Relaxed structures from a DFT study of an ordered monolayer of the carboxylic acid C11H5F17O2 (R-COOH → RCOO* + H*, R = 1H,1H,2H,2H-perfluorodecyl, H* on a surface anion) on bare Cu2O(111)

They can include metastable forms, forms that only their symmetry keeps from distorting, and reference structures, such as a clean host or a free molecule. Many lattices were held, and may come from another functional. Learned potentials proposed many of the starting structures, and made any amorphous part.

A slab (11 C, 16 Cu, 17 F, 5 H and 10 O atoms), relaxed in rev-vdW-DF2 with the first 12 atoms held:
59
Lattice="2.9912 -5.1809 0 2.9912 5.1809 0 0 0 42" pbc="T T F"
O 3.5 1.739 1
Cu 1.951 -2.578 1.627
Cu 3.378 0.077 1.687
Cu 2.124 2.662 1.716
O 3.496 -1.709 2.111
Cu 0.98 -0.497 2.224
O 2.842 -4.786 3.472
Cu 3.041 -1.505 3.914
Cu 1.334 1.229 4.211
Cu 4.325 1.218 4.158
Cu 2.772 3.872 4.253
O 2.842 2.11 4.836
O 2.77 -1.339 5.782
Cu 2.778 -3.058 6.539
Cu 1.287 -0.482 6.543
Cu 4.263 -0.49 6.545
Cu 2.798 2.079 6.671
O 2.774 -4.797 7.256
O 2.763 2.093 8.511
Cu 1.321 -2.154 8.888
Cu 4.211 -2.162 8.914
Cu 2.761 -4.543 9.106
Cu 2.757 0.339 9.087
O 2.763 -1.374 9.776
H 2.716 -1.893 10.854
O 2.699 -4.556 10.964
O 2.634 -2.482 11.926
C 2.614 -3.764 11.958
H 1.491 -0.183 13.076
H 4.909 -0.16 13.209
C 5.505 0.76 13.314
C 0.935 0.409 13.822
H 1.502 1.329 14.043
H 5.01 1.442 14.019
F 3.314 3.505 14.788
F 3.027 -1.317 14.958
C 0.836 -0.422 15.087
C 2.205 -0.621 15.814
F 2.954 -5.014 15.975
F 2.751 0.618 16.014
F 1.602 -2.609 16.966
F 4.351 -2.279 17.087
C 2.144 -1.375 17.188
C 3.53 -1.558 17.908
F 1.325 -0.671 18.023
F 4.072 -0.325 18.113
F 2.909 -3.537 19.09
F 2.664 1.991 19.228
C 3.44 -2.298 19.295
C 1.827 2.716 20.031
F 2.608 -1.585 20.111
F 2.369 3.95 20.238
F 1.236 0.735 21.239
F 3.992 1.134 21.429
C 1.739 1.99 21.418
F 3.899 -2.491 22.244
C 3.106 1.839 22.167
F 3.637 3.045 22.459
F 2.883 1.172 23.322

A slab (11 C, 16 Cu, 17 F, 5 H and 10 O atoms), relaxed in rev-vdW-DF2 with the first 12 atoms held:
59
Lattice="2.9912 -5.1809 0 2.9912 5.1809 0 0 0 42" pbc="T T F"
O 3.5 1.739 1
Cu 1.951 -2.578 1.627
Cu 3.378 0.077 1.687
Cu 2.124 2.662 1.716
O 3.496 -1.709 2.111
Cu 0.98 -0.497 2.224
O 2.842 -4.786 3.472
Cu 3.041 -1.505 3.914
Cu 1.334 1.229 4.211
Cu 4.325 1.218 4.158
Cu 2.772 3.872 4.253
O 2.842 2.11 4.836
O 2.767 -1.352 5.784
Cu 1.289 -0.483 6.545
Cu 4.267 -0.498 6.536
Cu 2.784 -3.06 6.565
Cu 2.842 2.088 6.67
O 2.776 -4.802 7.265
O 2.819 2.084 8.509
Cu 4.216 -2.222 8.845
Cu 2.801 0.296 8.939
Cu 1.358 -2.244 9.088
Cu 5.605 0.211 9.123
O 2.832 -1.363 9.768
H 3.312 -1.221 10.799
O 5.765 -0.018 10.961
O 3.993 -1.126 11.882
C 5.19 -0.684 11.89
H 1.108 -0.992 12.816
H 2.634 2.057 13.045
C 3.04 4.202 13.116
C 2.614 2.885 13.774
H 2.915 5.042 13.823
H 4.576 -2.216 14.153
F 1.829 -2.898 14.459
F 3.211 0.172 14.801
C 3.529 2.515 14.919
C 3.057 1.227 15.672
F 3.61 3.555 15.819
F 1.723 1.363 15.939
F 5.132 0.78 16.739
F 3.53 -1.472 16.891
C 3.799 0.896 17.012
C 3.31 -0.415 17.729
F 3.608 1.941 17.87
F 1.972 -0.303 17.964
F 5.362 -0.851 18.863
F 3.721 -3.081 19.013
C 4.027 -0.713 19.098
C 3.513 -2.006 19.83
F 3.828 0.352 19.931
F 2.175 -1.88 20.063
F 2.558 2.716 21.003
C 4.211 -2.296 21.204
F 0.847 0.503 21.194
C 3.69 -3.569 21.952
F 4.017 -1.235 22.043
F 2.39 -3.437 22.29
F 1.427 1.461 23.082

A slab (11 C, 16 Cu, 17 F, 5 H and 10 O atoms), relaxed in rev-vdW-DF2 with the first 12 atoms held:
59
Lattice="2.9912 -5.1809 0 2.9912 5.1809 0 0 0 42" pbc="T T F"
O 3.5 1.739 1
Cu 1.951 -2.578 1.627
Cu 3.378 0.077 1.687
Cu 2.124 2.662 1.716
O 3.496 -1.709 2.111
Cu 0.98 -0.497 2.224
O 2.842 -4.786 3.472
Cu 3.041 -1.505 3.914
Cu 1.334 1.229 4.211
Cu 4.325 1.218 4.158
Cu 2.772 3.872 4.253
O 2.842 2.11 4.836
O 2.77 -1.353 5.784
Cu 2.785 -3.074 6.548
Cu 1.285 -0.49 6.549
Cu 4.265 -0.503 6.553
Cu 2.819 2.065 6.67
O 5.765 0.37 7.283
O 2.798 2.067 8.51
Cu 1.347 -2.194 8.931
Cu 4.237 -2.167 8.855
Cu 2.818 -4.592 9.147
Cu 2.816 0.305 9.063
O 2.799 -1.401 9.754
H 2.932 -1.972 10.889
O 3.014 -4.601 11.018
C 3.261 -3.775 11.947
O 3.138 -2.49 11.894
H 3.661 3.929 12.866
H 1.93 0.94 13.133
C 0.829 0.898 13.251
C 0.408 -0.521 13.646
H 5.304 -0.574 13.823
H 3.565 -3.558 14.036
F 2.494 -1.013 14.683
F 3.97 1.928 14.748
C 1.135 -0.89 14.928
C 3.651 2.962 15.602
F 2.288 3.007 15.722
F 0.988 0.126 15.85
F 2.633 -2.551 16.9
F 4.029 0.302 16.919
C 4.262 2.681 17.02
C 3.791 1.369 17.737
F 0.924 -1.455 17.824
F 2.449 1.462 17.971
F 2.805 -4.478 18.86
C 4.52 1.118 19.112
F 3.509 -1.037 19.247
F 4.566 2.279 19.82
C 3.823 0.046 20.013
F 2.669 0.58 20.517
F 2.528 3.73 20.765
C 4.722 -0.442 21.21
F 5.514 0.577 21.655
F 2.963 -1.844 22.042
C 3.915 -0.97 22.44
F 3.33 0.048 23.107
F 4.765 -1.603 23.279

A slab (16 Cu and 8 O atoms), relaxed in rev-vdW-DF2 with the first 12 atoms held:
24
Lattice="2.9912 -5.1809 0 2.9912 5.1809 0 0 0 42" pbc="T T F"
O 3.5 1.739 1
Cu 1.951 -2.578 1.627
Cu 3.378 0.077 1.687
Cu 2.124 2.662 1.716
O 3.496 -1.709 2.111
Cu 0.98 -0.497 2.224
O 2.842 -4.786 3.472
Cu 3.041 -1.505 3.914
Cu 1.334 1.229 4.211
Cu 4.325 1.218 4.158
Cu 2.772 3.872 4.253
O 2.842 2.11 4.836
O 2.809 -1.313 5.766
Cu 2.798 -3.073 6.402
Cu 1.311 -0.437 6.442
Cu 4.3 -0.452 6.498
Cu 3.013 2.233 6.699
O 2.812 -4.783 7.193
O 3.37 2.477 8.536
Cu 0.821 1.215 8.598
Cu 1.982 -1.881 9.031
Cu 4.821 -1.837 9.106
Cu 3.268 0.695 9.057
O 3.375 -0.973 9.777

A slab (22 C, 48 Cu, 34 F, 10 H and 28 O atoms), relaxed in rev-vdW-DF2 with the first 36 atoms held:
142
Lattice="-2.9912 15.5427 0 -5.9824 0 0 0 0 42" pbc="T T F"
O -2.482 1.739 1
O -5.474 6.92 1
O -2.482 12.101 1
Cu -1.04 2.603 1.627
Cu -4.031 7.784 1.627
Cu -7.022 12.965 1.627
Cu -2.604 0.077 1.687
Cu -3.858 2.662 1.716
Cu -5.595 5.258 1.687
Cu -6.849 7.843 1.716
Cu -2.604 10.439 1.687
Cu -3.858 13.024 1.716
O -5.477 3.472 2.111
O -2.486 8.653 2.111
O -5.477 13.834 2.111
Cu -2.011 4.684 2.224
Cu -5.002 9.865 2.224
Cu -7.993 15.046 2.224
O -0.15 0.395 3.472
O -3.141 5.576 3.472
O -6.132 10.757 3.472
Cu -5.933 3.676 3.914
Cu -2.941 8.857 3.914
Cu -5.933 14.038 3.914
Cu -4.649 1.229 4.211
Cu -1.657 1.218 4.158
Cu -4.649 6.399 4.158
Cu -1.658 6.41 4.211
Cu -7.64 11.579 4.158
Cu -4.649 11.591 4.211
Cu -3.211 3.872 4.253
Cu -6.202 9.053 4.253
Cu -3.211 14.234 4.253
O -3.14 2.11 4.836
O -6.132 7.291 4.836
O -3.14 12.472 4.836
O -6.307 3.876 5.76
O -3.22 9.007 5.778
O -6.155 14.169 5.779
Cu -6.236 2.138 6.433
Cu -4.643 15.049 6.437
Cu -4.824 4.715 6.534
Cu -1.818 4.717 6.513
Cu -7.721 9.878 6.532
Cu -4.703 9.884 6.512
Cu -7.628 15.055 6.495
Cu -3.262 7.298 6.552
Cu -6.175 12.467 6.552
Cu -3.396 2.103 6.682
Cu -6.223 7.277 6.68
Cu -3.124 12.567 6.681
O -0.155 0.409 7.112
O -6.209 10.731 7.244
O -3.32 5.557 7.265
O -3.702 2.12 8.532
O -6.27 7.27 8.531
O -3.117 12.682 8.528
Cu -0.959 0.701 8.814
Cu -3.168 10.84 8.796
Cu -6.414 5.456 8.903
Cu -4.704 8.204 8.872
Cu -1.804 8.239 8.991
Cu -4.65 13.62 9.028
Cu -5.27 2.909 9.131
Cu -2.132 2.942 9.081
Cu -3.22 5.579 9.121
Cu -5.998 10.689 9.093
Cu -7.523 13.505 9.052
Cu -3.364 0.411 9.175
O -3.287 9.157 9.611
O -6.691 3.859 9.821
O -6.109 14.305 9.884
H -3.659 9.531 10.743
O -5.881 10.913 10.934
H -1.136 4.371 11.042
O -3.286 5.738 10.979
O -3.956 10.017 11.775
C -4.987 10.786 11.828
H -4.773 13.455 11.782
O -1.449 4.823 11.983
C -2.54 5.524 11.975
F -0.882 0.242 12.382
H -2.163 8.128 12.639
H -3.283 12.822 12.558
C -4.362 13.003 12.701
C -5.097 11.687 13.032
H -3.975 6.436 13.247
H -6.157 11.897 13.224
C -2.91 6.171 13.284
C -2.053 7.436 13.491
H -6.972 7.171 13.597
F -5.257 2.245 13.742
C -3.687 15.296 13.652
C -4.54 14.005 13.82
F -8.354 14.945 13.78
F -2.002 10.325 13.934
H -4.646 11.202 13.908
F -5.86 14.401 13.912
H -2.735 5.462 14.105
F -2.079 1.629 14.187
C -1.024 0.901 14.672
C -2.492 8.173 14.743
F -3.829 8.503 14.656
F -6.757 4.072 14.787
C -5.814 1.882 14.937
F -6.341 9.21 14.925
C -7.681 9.495 14.983
F -4.201 13.435 15.033
F -7.566 12.385 15.37
F -4.873 1.238 15.687
C -6.254 3.185 15.701
F -3.974 3.902 15.686
F -5.22 6.172 15.795
F -1.38 0.355 15.868
F -2.349 7.368 15.854
C -1.969 10.231 16.343
C -5.091 3.889 16.478
F -3.319 10.394 16.491
F -5.915 11.455 16.53
C -7.268 11.641 16.475
F -1.25 2.877 16.599
F -6.576 14.35 16.795
C -5.433 5.368 16.879
F -6.746 5.451 17.232
F -7.486 9.436 17.349
F -4.821 3.179 17.609
F -3.02 12.866 17.562
C -7.711 12.464 17.738
F -3.289 5.61 17.926
C -6.825 13.738 17.987
C -4.594 5.922 18.076
F -4.724 7.267 18.118
F -8.474 15.445 18.26
F -2.818 0.902 18.466
F -5.639 13.341 18.535
F -7.644 11.664 18.842
C -7.488 14.792 18.939
F -5.039 5.408 19.241
C -3.504 0.33 19.483
F -8.039 14.154 20.014
F -4.214 1.288 20.121
F -5.618 15.335 20.356

A slab (48 Cu and 24 O atoms), relaxed in rev-vdW-DF2 with the first 36 atoms held:
72
Lattice="-2.9912 15.5427 0 -5.9824 0 0 0 0 42" pbc="T T F"
O -2.482 1.739 1
O -5.474 6.92 1
O -2.482 12.101 1
Cu -1.04 2.603 1.627
Cu -4.031 7.784 1.627
Cu -7.022 12.965 1.627
Cu -2.604 0.077 1.687
Cu -3.858 2.662 1.716
Cu -5.595 5.258 1.687
Cu -6.849 7.843 1.716
Cu -2.604 10.439 1.687
Cu -3.858 13.024 1.716
O -5.477 3.472 2.111
O -2.486 8.653 2.111
O -5.477 13.833 2.111
Cu -2.011 4.684 2.224
Cu -5.002 9.865 2.224
Cu -7.993 15.045 2.224
O -0.15 0.395 3.472
O -3.141 5.576 3.472
O -6.132 10.757 3.472
Cu -5.932 3.676 3.914
Cu -2.941 8.857 3.914
Cu -5.932 14.038 3.914
Cu -4.649 1.229 4.211
Cu -1.657 1.218 4.158
Cu -4.648 6.399 4.158
Cu -1.658 6.41 4.211
Cu -7.64 11.579 4.158
Cu -4.649 11.591 4.211
Cu -3.211 3.872 4.253
Cu -6.202 9.053 4.253
Cu -3.211 14.234 4.253
O -3.14 2.11 4.836
O -6.132 7.291 4.836
O -3.14 12.472 4.836
O -6.245 3.792 5.761
O -3.244 8.961 5.764
O -6.193 14.145 5.77
Cu -1.775 4.703 6.384
Cu -7.705 9.873 6.372
Cu -4.668 15.051 6.384
Cu -6.194 2.08 6.507
Cu -4.739 4.643 6.46
Cu -3.238 7.249 6.512
Cu -4.741 9.829 6.454
Cu -6.213 12.431 6.513
Cu -7.682 15.024 6.453
Cu -3.119 1.867 6.693
Cu -6.255 7.043 6.689
Cu -3.213 12.224 6.691
O -0.181 0.35 7.184
O -3.273 5.521 7.201
O -6.214 10.699 7.19
O -3.075 1.482 8.539
O -6.363 6.666 8.534
O -3.273 11.834 8.535
Cu -6.599 9.521 8.642
Cu -3.49 14.695 8.635
Cu -2.876 4.348 8.657
Cu -4.567 2.473 9.043
Cu -6.293 4.871 9.044
Cu -3.218 10.038 9.046
Cu -7.762 12.821 9.043
Cu -6.082 15.225 9.038
Cu -1.55 2.379 9.108
Cu -1.91 7.548 9.112
Cu -4.875 7.657 9.054
Cu -4.798 12.733 9.1
O -6.06 3.216 9.769
O -3.374 8.38 9.787
O -6.268 13.565 9.768

A slab (22 C, 48 Cu, 34 F, 10 H and 28 O atoms), relaxed in rev-vdW-DF2 with the first 36 atoms held:
142
Lattice="-2.9912 15.5427 0 -5.9824 0 0 0 0 42" pbc="T T F"
O -2.482 1.739 1
O -5.474 6.92 1
O -2.482 12.101 1
Cu -1.04 2.603 1.627
Cu -4.031 7.784 1.627
Cu -7.022 12.965 1.627
Cu -2.604 0.077 1.687
Cu -3.858 2.662 1.716
Cu -5.595 5.258 1.687
Cu -6.849 7.843 1.716
Cu -2.604 10.439 1.687
Cu -3.858 13.024 1.716
O -5.477 3.472 2.111
O -2.486 8.653 2.111
O -5.477 13.834 2.111
Cu -2.011 4.684 2.224
Cu -5.002 9.865 2.224
Cu -7.993 15.046 2.224
O -0.15 0.395 3.472
O -3.141 5.576 3.472
O -6.132 10.757 3.472
Cu -5.933 3.676 3.914
Cu -2.941 8.857 3.914
Cu -5.933 14.038 3.914
Cu -4.649 1.229 4.211
Cu -1.657 1.218 4.158
Cu -4.649 6.399 4.158
Cu -1.658 6.41 4.211
Cu -7.64 11.579 4.158
Cu -4.649 11.591 4.211
Cu -3.211 3.872 4.253
Cu -6.202 9.053 4.253
Cu -3.211 14.234 4.253
O -3.14 2.11 4.836
O -6.132 7.291 4.836
O -3.14 12.472 4.836
O -6.298 3.791 5.761
O -3.138 9.058 5.785
O -6.203 14.19 5.78
Cu -1.808 4.687 6.433
Cu -6.238 2.093 6.539
Cu -4.804 4.66 6.459
Cu -3.19 7.317 6.462
Cu -7.613 9.897 6.526
Cu -4.615 9.915 6.544
Cu -7.673 15.068 6.542
Cu -4.71 15.052 6.521
Cu -6.149 12.495 6.584
Cu -3.259 2.179 6.677
Cu -6.031 7.22 6.679
Cu -3.106 12.484 6.689
O -3.319 5.569 7.099
O -0.217 0.369 7.254
O -6.117 10.751 7.28
O -3.372 2.274 8.52
O -5.88 7.179 8.53
O -3.079 12.506 8.546
Cu -3.259 0.438 8.829
Cu -2.627 5.702 8.867
Cu -7.491 8.024 8.917
Cu -3.031 10.686 8.895
Cu -4.637 13.424 8.957
Cu -0.373 0.373 9.112
Cu -4.949 3.076 9.067
Cu -1.856 3.181 9.1
Cu -4.325 8.032 9.052
Cu -6.199 10.469 9.116
Cu -7.537 13.447 9.055
Cu -6.178 5.484 9.201
O -2.897 9.006 9.682
O -6.056 14.343 9.703
O -6.362 3.843 9.943
H -2.444 9.207 10.871
H -5.656 14.897 10.905
O -0.438 0.63 10.963
O -6.054 10.205 10.953
O -5.42 15.458 11.823
C -1.321 0.589 11.864
O -1.978 9.368 11.902
C -6.758 9.838 11.937
H -6.532 3.239 12.105
F -7.531 12.428 12.42
H -5.154 2.277 12.664
C -6.175 2.597 12.928
F -5.647 5.407 12.982
C -1.108 1.384 13.129
H -5.081 10.182 13.218
F -5.485 12.695 13.239
C -6.15 9.947 13.315
H -2.096 1.686 13.508
C -6.785 12.379 13.587
F -7.695 14.584 13.685
H -6.258 8.968 13.805
H -0.681 0.699 13.88
F -3.945 4.352 13.931
C -5.257 4.71 14.095
C -6.104 3.408 14.201
C -6.867 10.991 14.186
F -3.834 7.181 14.344
H -7.932 10.738 14.299
C -7.332 13.54 14.485
F -1.385 3.797 14.616
F -5.349 14.777 14.91
F -6.489 6.469 15.149
F -8.455 13.083 15.142
F -5.562 2.648 15.224
H -6.415 11.006 15.187
C -5.388 5.675 15.337
C -4.156 6.616 15.549
C -6.332 14.087 15.555
F -2.302 8.716 15.949
F -3.105 5.876 16.001
F -5.234 8.704 16.019
F -5.082 0.12 16.058
F -2.816 1.505 16.199
F -5.754 13.034 16.214
F -5.567 4.946 16.473
C -4.407 7.771 16.586
C -7.006 15.033 16.625
F -3.726 10.793 16.755
C -3.096 8.505 17.044
C -3.035 0.581 17.181
F -4.844 15.518 17.501
F -5.022 7.26 17.689
C -3.364 9.894 17.72
F -7.049 10.574 17.652
F -7.454 14.269 17.665
F -3.361 3.611 17.8
F -2.426 7.71 17.925
F -4.912 1.543 18.318
C -3.572 1.327 18.454
F -1.529 2.573 18.512
C -2.141 10.505 18.478
F -4.382 9.769 18.619
C -2.876 2.709 18.698
F -2.461 11.753 18.878
F -3.367 0.53 19.545
F -7.797 9.774 19.561
C -3.099 3.306 20.125
F -2.636 4.577 20.14
F -4.416 3.319 20.433
F -2.435 2.598 21.062

A slab (22 C, 48 Cu, 34 F, 10 H and 28 O atoms), relaxed in rev-vdW-DF2 with the first 36 atoms held:
142
Lattice="8.9736 5.1809 0 0 10.3618 0 0 0 42" pbc="T T F"
O 0.509 6.92 1
O 6.491 6.92 1
O 3.5 12.101 1
Cu 1.951 7.784 1.627
Cu 7.934 7.784 1.627
Cu 4.942 12.965 1.627
Cu 2.124 2.662 1.716
Cu 0.387 5.258 1.687
Cu 6.369 5.258 1.687
Cu 5.116 7.843 1.716
Cu 3.378 10.439 1.687
Cu 8.107 13.024 1.716
O 0.505 3.472 2.111
O 3.496 8.653 2.111
O 6.487 13.834 2.111
Cu 3.972 4.684 2.224
Cu 0.98 9.865 2.224
Cu 6.963 9.865 2.224
O 2.842 5.576 3.472
O 8.824 5.576 3.472
O 5.833 10.757 3.472
Cu 0.05 3.676 3.914
Cu 6.032 3.676 3.914
Cu 3.041 8.857 3.914
Cu 1.334 1.229 4.211
Cu 1.334 6.399 4.158
Cu 4.325 6.41 4.211
Cu 7.316 6.399 4.158
Cu 4.325 11.579 4.158
Cu 7.316 11.591 4.211
Cu 2.772 3.872 4.253
Cu 5.763 9.053 4.253
Cu 8.754 14.234 4.253
O 2.842 2.11 4.836
O 5.833 7.291 4.836
O 8.824 12.472 4.836
O 5.812 3.829 5.784
O 2.799 9.037 5.788
O 8.655 8.998 5.764
Cu 2.773 7.276 6.431
Cu 1.207 4.65 6.464
Cu 4.297 4.686 6.458
Cu 7.305 4.692 6.518
Cu 1.313 9.903 6.523
Cu 8.725 7.304 6.566
Cu 4.26 9.919 6.577
Cu 7.213 9.881 6.581
Cu 5.79 12.483 6.573
Cu 2.771 2.107 6.671
Cu 5.732 7.393 6.688
Cu 8.841 12.391 6.671
O 2.748 5.512 7.077
O 8.784 5.564 7.267
O 5.745 10.773 7.351
O 2.751 2.17 8.509
O 5.616 7.515 8.549
O 8.852 12.384 8.514
Cu 7.299 13.396 8.704
Cu 4.313 3.129 8.789
Cu 2.869 6.059 8.9
Cu 1.168 2.996 9.004
Cu 5.6 5.738 9.009
Cu 2.728 10.754 9.027
Cu 8.923 5.433 9.124
Cu 1.376 8.129 9.061
Cu 7.23 8.275 9.068
Cu 8.85 10.617 9.063
Cu 5.679 11.077 9.198
Cu 4.079 8.26 9.251
O 5.843 3.969 9.493
O 8.726 8.97 9.814
O 2.635 9.153 9.954
H 6.002 3.598 10.478
O 8.671 5.282 10.971
O 5.416 11.233 11.038
H 1.98 9.389 11.171
F 3.203 3.028 11.432
O 6.299 13.243 11.66
C 5.674 12.161 11.887
C 0.248 10.032 12.017
O 1.451 9.537 12.103
F 1.361 4.523 12.186
H 6.488 5.467 12.591
C 3.2 3.149 12.82
H 7.598 6.825 12.891
H 3.056 11.396 12.914
F 4.086 4.163 13.12
F 0.905 2.616 13.246
C 1.773 3.688 13.178
C 7.272 5.843 13.266
C 5.148 11.941 13.295
C 8.455 15.237 13.312
C 3.628 12.188 13.424
H 8.106 14.203 13.488
H 5.343 10.902 13.588
F 4.637 6.955 13.797
F 8.393 10.216 13.922
H 5.687 12.617 13.973
H 0.184 10.299 14.123
F 6.304 8.34 14.247
F 2.328 5.671 14.346
C 1.685 4.484 14.519
H 3.352 12.167 14.488
C 6.661 6.029 14.638
C 5.643 7.217 14.684
C 0.217 4.788 15.004
F 6.013 4.879 15.048
F 0.261 7.148 15.139
F 2.838 8.185 15.401
F 4.402 9.754 15.387
F 2.325 3.774 15.503
F 7.637 6.285 15.585
F 8.716 8.875 15.656
C 0.151 6.049 15.943
F 6.747 11.325 15.933
C 5.031 7.55 16.092
C 3.92 8.667 16.069
F 1.567 10.275 16.451
F 4.468 6.427 16.628
F 1.203 6.013 16.814
C 7.815 11.366 16.791
F 6.055 7.958 16.895
F 8.098 13.766 16.905
F 3.302 11.521 17.045
F 5.458 13.345 17.235
C 2.527 10.452 17.407
C 3.445 9.175 17.479
C 7.731 12.681 17.647
F 7.727 10.313 17.651
F 0.448 2.128 17.763
F 2.751 8.173 18.094
F 4.53 9.496 18.236
C 6.312 13.002 18.223
F 8.59 12.552 18.698
C 1.237 1.889 18.833
C 1.818 10.8 18.763
F 2.223 2.812 18.869
F 5.81 11.941 18.894
F 0.783 9.935 18.951
F 6.423 14.044 19.076
F 2.704 10.661 19.792
F 0.497 2.006 19.956

A slab (48 Cu and 24 O atoms), relaxed in rev-vdW-DF2 with the first 36 atoms held:
72
Lattice="-2.9912 15.5427 0 -5.9824 0 0 0 0 42" pbc="T T F"
O -2.482 1.739 1
O -5.474 6.92 1
O -2.482 12.101 1
Cu -1.04 2.603 1.627
Cu -4.031 7.784 1.627
Cu -7.022 12.965 1.627
Cu -2.604 0.077 1.687
Cu -3.858 2.662 1.716
Cu -5.595 5.258 1.687
Cu -6.849 7.843 1.716
Cu -2.604 10.439 1.687
Cu -3.858 13.024 1.716
O -5.477 3.472 2.111
O -2.486 8.653 2.111
O -5.477 13.834 2.111
Cu -2.011 4.684 2.224
Cu -5.002 9.865 2.224
Cu -7.993 15.046 2.224
O -0.15 0.395 3.472
O -3.141 5.576 3.472
O -6.132 10.757 3.472
Cu -5.933 3.676 3.914
Cu -2.941 8.857 3.914
Cu -5.933 14.038 3.914
Cu -4.649 1.229 4.211
Cu -1.657 1.218 4.158
Cu -4.649 6.399 4.158
Cu -1.658 6.41 4.211
Cu -7.64 11.579 4.158
Cu -4.649 11.591 4.211
Cu -3.211 3.872 4.253
Cu -6.202 9.053 4.253
Cu -3.211 14.234 4.253
O -3.14 2.11 4.836
O -6.132 7.291 4.836
O -3.14 12.472 4.836
O -6.317 3.85 5.75
O -3.214 9.035 5.765
O -6.111 14.214 5.774
Cu -6.177 2.092 6.379
Cu -3.267 7.274 6.395
Cu -6.183 12.455 6.406
Cu -4.847 4.725 6.493
Cu -1.834 4.709 6.456
Cu -7.711 9.89 6.508
Cu -4.711 9.903 6.458
Cu -7.562 15.114 6.508
Cu -4.595 15.068 6.457
Cu -3.328 2.232 6.695
Cu -6.08 7.418 6.698
Cu -2.986 12.595 6.694
O -0.111 0.384 7.176
O -3.335 5.558 7.171
O -6.208 10.741 7.19
O -2.714 12.799 8.545
O -3.563 2.406 8.555
O -5.949 7.596 8.562
Cu -0.742 1.282 8.74
Cu -5.351 11.58 8.674
Cu -2.765 6.424 8.771
Cu -3.115 0.66 9.041
Cu -5.157 3.244 9.042
Cu -7.065 13.583 9.01
Cu -2.028 3.327 9.095
Cu -6.309 5.837 9.057
Cu -4.366 8.446 9.064
Cu -7.5 8.477 9.102
Cu -2.922 11.024 9.051
Cu -4.248 13.708 9.087
O -5.708 14.567 9.74
O -6.55 4.18 9.765
O -2.958 9.358 9.777

A slab (11 C, 32 Cu, 17 F, 5 H and 18 O atoms), relaxed in rev-vdW-DF2 with the first 24 atoms held:
83
Lattice="0 10.3618 0 -5.9824 0 0 0 0 42" pbc="T T F"
O -2.482 1.739 1
O -5.474 6.92 1
Cu -1.04 2.603 1.627
Cu -4.031 7.784 1.627
Cu -2.604 0.077 1.687
Cu -3.858 2.662 1.716
Cu -5.595 5.258 1.687
Cu -0.867 7.843 1.716
O -5.477 3.472 2.111
O -2.486 8.653 2.111
Cu -2.011 4.684 2.224
Cu -5.002 9.865 2.224
O -0.15 0.395 3.472
O -3.141 5.576 3.472
Cu -5.933 3.676 3.914
Cu -2.941 8.857 3.914
Cu -4.649 1.229 4.211
Cu -1.657 1.218 4.158
Cu -4.649 6.399 4.158
Cu -1.658 6.41 4.211
Cu -3.211 3.872 4.253
Cu -0.219 9.053 4.253
O -3.14 2.11 4.836
O -0.149 7.291 4.836
O -0.305 3.808 5.758
O -3.137 9.056 5.783
Cu -1.806 4.686 6.44
Cu -3.193 7.303 6.426
Cu -0.222 2.108 6.547
Cu -4.81 4.688 6.491
Cu -1.638 9.896 6.534
Cu -4.603 9.927 6.554
Cu -3.234 2.147 6.681
Cu -5.976 7.372 6.689
O -3.304 5.572 7.125
O -0.14 0.38 7.285
O -3.337 2.225 8.529
O -5.729 7.455 8.546
Cu -2.506 6.139 8.759
Cu -3.099 0.407 8.874
Cu -4.922 3.126 8.887
Cu -1.817 3.225 8.926
Cu -0.096 5.699 9.027
Cu -0.286 0.552 9.134
Cu -4.145 8.223 9.132
Cu -1.303 8.284 9.125
O -0.345 4.019 9.646
O -2.743 9.194 9.822
O -0.389 0.926 10.967
H -2.416 9.825 11.091
H -0.196 3.423 11.625
C -1.294 0.949 11.842
O -2.285 0.105 11.932
F -5.061 5.646 12.202
C -0.245 3.108 12.681
H -2.324 2.49 12.811
C -1.319 2.04 12.878
H -5.235 2.737 12.976
F -1.736 4.932 13.024
F -0.661 7.473 13.259
F -3.78 7.773 13.435
C -0.58 4.331 13.502
C -5.443 5.417 13.5
F -5.31 9.877 13.711
H -1.269 1.576 13.876
C -5.845 6.791 14.14
F -4.366 4.909 14.179
C -4.631 7.718 14.5
F -3.878 1.721 14.606
F -0.827 3.985 14.821
C -5.073 9.184 14.869
F -2.784 9.789 15.15
F -0.568 6.551 15.282
F -3.969 7.186 15.569
F -0.243 9.134 15.594
C -4.014 9.975 15.708
C -4.296 1.154 15.778
F -5.636 1.378 15.916
F -3.7 3.231 16.751
F -2.253 1.586 16.946
C -3.57 1.901 16.942
F -4.005 9.483 16.982
F -4.107 1.578 18.135
